Relaxed structures: Pm-3m MgAg(110) on R-3m KSmS2(10-14)

9 cells of MgAg(110) on 4 of KSmS2(10-14), with [1-1-2] along [1-210]; the film is strained by +2.2% and +1.9% in the plane and −1.2% along its normal. The learned potential PET-MAD placed the film on the substrate, for up to three pairs of terminations. DFT then relaxed up to 6 Å on each side of the interface, with the rest of the substrate held and the rest of the film rigid, and the same atoms of each slab alone.

The interface (45 Ag, 28 K, 45 Mg, 56 S and 28 Sm atoms), relaxed in r2SCAN+rVV10:
202
Lattice="8.2287 0 0 0 17.3967 0 0 0 43.2" pbc="T T F"
K 0.004 5.795 6.729
K 4.119 5.795 6.729
S 2.059 8.332 6.706
S 6.173 8.332 6.706
K 0.004 14.493 6.729
K 4.119 14.493 6.729
S 2.059 17.031 6.706
S 6.173 17.031 6.706
Sm 0 1.358 7.078
Sm 4.115 1.358 7.078
S 2.057 3.274 7.053
S 6.171 3.274 7.053
Sm 0 10.056 7.078
Sm 4.115 10.056 7.078
S 2.057 11.972 7.053
S 6.171 11.972 7.053
S -0.001 1.486 9.71
S 4.114 1.486 9.71
S -0.001 10.185 9.71
S 4.114 10.185 9.71
Sm 2.057 3.388 9.793
Sm 6.171 3.388 9.793
K 2.057 7.685 9.783
K 6.171 7.685 9.783
Sm 2.057 12.087 9.793
Sm 6.171 12.087 9.793
K 2.057 16.383 9.783
K 6.171 16.383 9.783
S 4.113 5.24 9.974
S 8.227 5.24 9.974
S 4.113 13.938 9.974
S 8.227 13.938 9.974
S 2.057 3.343 12.556
S 6.171 3.343 12.556
S 2.057 12.041 12.556
S 6.171 12.041 12.556
K 0 0.914 12.722
K 4.114 0.914 12.722
Sm 0 5.263 12.722
Sm 4.114 5.263 12.722
K 0 9.612 12.722
K 4.114 9.612 12.722
Sm 0 13.962 12.722
Sm 4.114 13.962 12.722
S 2.057 7.184 12.888
S 6.171 7.184 12.888
S 2.057 15.882 12.888
S 6.171 15.882 12.888
S 0 5.289 15.541
S 4.114 5.289 15.541
S 0 13.987 15.541
S 4.114 13.987 15.541
K 2.057 2.86 15.707
K 6.171 2.86 15.707
Sm 2.057 7.209 15.707
Sm 6.171 7.209 15.707
K 2.057 11.559 15.707
K 6.171 11.559 15.707
Sm 2.057 15.908 15.707
Sm 6.171 15.908 15.707
S 0 0.431 15.873
S 4.114 0.431 15.873
S 0 9.13 15.873
S 4.114 9.13 15.873
S 2.057 7.235 18.526
S 6.171 7.235 18.526
S 2.057 15.933 18.526
S 6.171 15.933 18.526
Sm 0 0.457 18.692
Sm 4.114 0.457 18.692
K 0 4.806 18.692
K 4.114 4.806 18.692
Sm 0 9.155 18.692
Sm 4.114 9.155 18.692
K 0 13.505 18.692
K 4.114 13.505 18.692
S 2.057 2.377 18.857
S 6.171 2.377 18.857
S 2.057 11.076 18.857
S 6.171 11.076 18.857
S 8.216 0.446 21.498
S 4.118 0.453 21.478
S 4.111 9.133 21.485
S 8.225 9.141 21.489
Sm 6.171 2.364 21.649
Sm 2.047 11.058 21.645
Sm 2.045 2.365 21.655
K 2.021 6.708 21.687
K 6.202 6.718 21.68
Sm 6.173 11.066 21.665
K 2.067 15.418 21.675
K 6.151 15.397 21.668
S 4.122 4.318 21.77
S 0.009 12.999 21.845
S 4.096 12.971 21.797
S 8.214 4.268 21.866
S 2.118 2.332 24.416
S 2.037 10.994 24.441
S 6.176 11.066 24.434
S 6.079 2.345 24.506
Sm 4.117 4.316 24.491
K 4.109 8.58 24.5
K 4.15 17.322 24.518
K 8.194 17.278 24.537
K 8.22 8.653 24.567
Sm 4.092 12.908 24.561
Sm 8.218 13.025 24.625
Sm 8.219 4.146 24.694
S 6.084 14.817 24.863
S 2.09 14.909 24.9
S 2.03 6.056 25.017
S 6.241 6.17 24.963
Mg 2.296 10.554 27.081
Mg 5.387 2.59 27.232
Mg 2.412 16.19 27.301
Ag 2.487 1.796 27.352
Mg 2.337 4.786 27.387
Mg 7.79 6.487 27.405
Mg 5.362 14.367 27.358
Ag 5.105 5.49 27.5
Ag 2.338 7.715 27.544
Ag 5.011 11.467 27.479
Ag 2.532 13.333 27.516
Mg 7.974 0.751 27.731
Ag 8.034 3.604 27.734
Mg 5.182 8.527 27.688
Ag 8.031 15.171 27.698
Ag 5.119 17.229 27.714
Ag 7.977 9.358 27.759
Mg 7.897 12.236 27.792
Ag 3.811 3.628 29.586
Ag 3.799 15.25 29.618
Ag 1.033 5.518 29.748
Ag 3.661 9.517 29.733
Mg 3.736 0.781 29.787
Ag 6.478 1.774 29.781
Mg 1.118 2.591 29.848
Mg 6.512 4.608 29.807
Mg 3.778 6.537 29.754
Ag 6.559 7.448 29.788
Mg 6.475 10.421 29.822
Ag 1.134 11.205 29.819
Mg 3.788 12.362 29.784
Ag 6.465 13.348 29.818
Mg 1.095 14.153 29.849
Mg 6.548 16.204 29.833
Ag 1.117 17.005 29.814
Mg 1.043 8.358 29.871
Mg 7.905 0.712 32.096
Ag 2.419 1.679 32.096
Mg 5.162 2.645 32.096
Ag 7.905 3.612 32.096
Mg 2.419 4.578 32.096
Ag 5.162 5.545 32.096
Mg 7.905 6.511 32.096
Ag 2.419 7.478 32.096
Mg 5.162 8.444 32.096
Ag 7.905 9.411 32.096
Mg 2.419 10.377 32.096
Ag 5.162 11.344 32.096
Mg 7.905 12.31 32.096
Ag 2.419 13.277 32.096
Mg 5.162 14.243 32.096
Ag 7.905 15.21 32.096
Mg 2.419 16.176 32.096
Ag 5.162 17.143 32.096
Mg 3.79 0.71 34.331
Mg 1.047 2.643 34.331
Mg 6.533 4.576 34.331
Mg 3.79 6.509 34.331
Mg 1.047 8.442 34.331
Mg 6.533 10.375 34.331
Mg 3.79 12.308 34.331
Mg 1.047 14.241 34.331
Mg 6.533 16.174 34.331
Ag 6.532 1.68 34.397
Ag 3.789 3.613 34.397
Ag 1.046 5.546 34.397
Ag 6.532 7.479 34.397
Ag 3.789 9.412 34.397
Ag 1.046 11.344 34.397
Ag 6.532 13.277 34.397
Ag 3.789 15.21 34.397
Ag 1.046 17.143 34.397
Ag 2.423 1.684 36.509
Ag 7.909 3.617 36.509
Ag 5.166 5.55 36.509
Ag 2.423 7.483 36.509
Ag 7.909 9.416 36.509
Ag 5.166 11.349 36.509
Ag 2.423 13.282 36.509
Ag 7.909 15.215 36.509
Ag 5.166 17.148 36.509
Mg 7.907 0.717 36.695
Mg 5.164 2.649 36.695
Mg 2.421 4.582 36.695
Mg 7.907 6.515 36.695
Mg 5.164 8.448 36.695
Mg 2.421 10.381 36.695
Mg 7.907 12.314 36.695
Mg 5.164 14.247 36.695
Mg 2.421 16.18 36.695

The strained slab of Pm-3m MgAg(110) alone (45 Ag and 45 Mg atoms), relaxed in r2SCAN+rVV10:
90
Lattice="8.2287 0 0 0 17.3967 0 0 0 22.4" pbc="T T F"
Mg 7.897 0.679 6.498
Mg 5.155 2.62 6.5
Mg 2.412 4.55 6.497
Mg 7.897 6.479 6.499
Mg 5.156 8.419 6.499
Mg 2.413 10.35 6.498
Mg 7.897 12.277 6.498
Mg 5.156 14.217 6.5
Mg 2.413 16.149 6.497
Ag 2.41 1.652 6.717
Ag 7.904 3.578 6.718
Ag 5.15 5.521 6.718
Ag 2.412 7.45 6.717
Ag 7.905 9.377 6.718
Ag 5.151 11.319 6.718
Ag 2.41 13.251 6.716
Ag 7.906 15.174 6.717
Ag 5.151 17.118 6.719
Mg 3.781 0.683 8.928
Ag 6.525 1.646 8.858
Mg 1.039 2.612 8.928
Ag 3.78 3.583 8.86
Mg 6.524 4.546 8.924
Ag 1.039 5.511 8.859
Mg 3.781 6.482 8.928
Ag 6.524 7.445 8.858
Mg 1.039 8.411 8.928
Ag 3.781 9.381 8.86
Mg 6.524 10.345 8.924
Ag 1.038 11.311 8.86
Mg 3.78 12.281 8.927
Ag 6.525 13.244 8.858
Mg 1.039 14.21 8.929
Ag 3.781 15.181 8.859
Mg 6.525 16.143 8.924
Ag 1.039 17.11 8.86
Mg 7.894 0.678 11.205
Ag 2.408 1.645 11.205
Mg 5.151 2.611 11.205
Ag 7.894 3.578 11.205
Mg 2.408 4.544 11.205
Ag 5.151 5.511 11.205
Mg 7.894 6.477 11.205
Ag 2.408 7.444 11.205
Mg 5.151 8.41 11.205
Ag 7.894 9.377 11.205
Mg 2.408 10.343 11.205
Ag 5.151 11.31 11.205
Mg 7.894 12.276 11.205
Ag 2.408 13.243 11.205
Mg 5.151 14.209 11.205
Ag 7.894 15.176 11.205
Mg 2.408 16.142 11.205
Ag 5.151 17.109 11.205
Mg 3.779 0.676 13.439
Mg 1.036 2.609 13.439
Mg 6.522 4.542 13.439
Mg 3.779 6.475 13.439
Mg 1.036 8.408 13.439
Mg 6.522 10.341 13.439
Mg 3.779 12.274 13.439
Mg 1.036 14.207 13.439
Mg 6.522 16.14 13.439
Ag 6.521 1.645 13.506
Ag 3.778 3.578 13.506
Ag 1.035 5.511 13.506
Ag 6.521 7.444 13.506
Ag 3.778 9.377 13.506
Ag 1.035 11.31 13.506
Ag 6.521 13.243 13.506
Ag 3.778 15.176 13.506
Ag 1.035 17.109 13.506
Ag 2.412 1.65 15.618
Ag 7.898 3.583 15.618
Ag 5.155 5.516 15.618
Ag 2.412 7.449 15.618
Ag 7.898 9.382 15.618
Ag 5.155 11.315 15.618
Ag 2.412 13.248 15.618
Ag 7.898 15.181 15.618
Ag 5.155 17.114 15.618
Mg 7.896 0.682 15.804
Mg 5.153 2.615 15.804
Mg 2.41 4.548 15.804
Mg 7.896 6.481 15.804
Mg 5.153 8.414 15.804
Mg 2.41 10.347 15.804
Mg 7.896 12.28 15.804
Mg 5.153 14.213 15.804
Mg 2.41 16.146 15.804
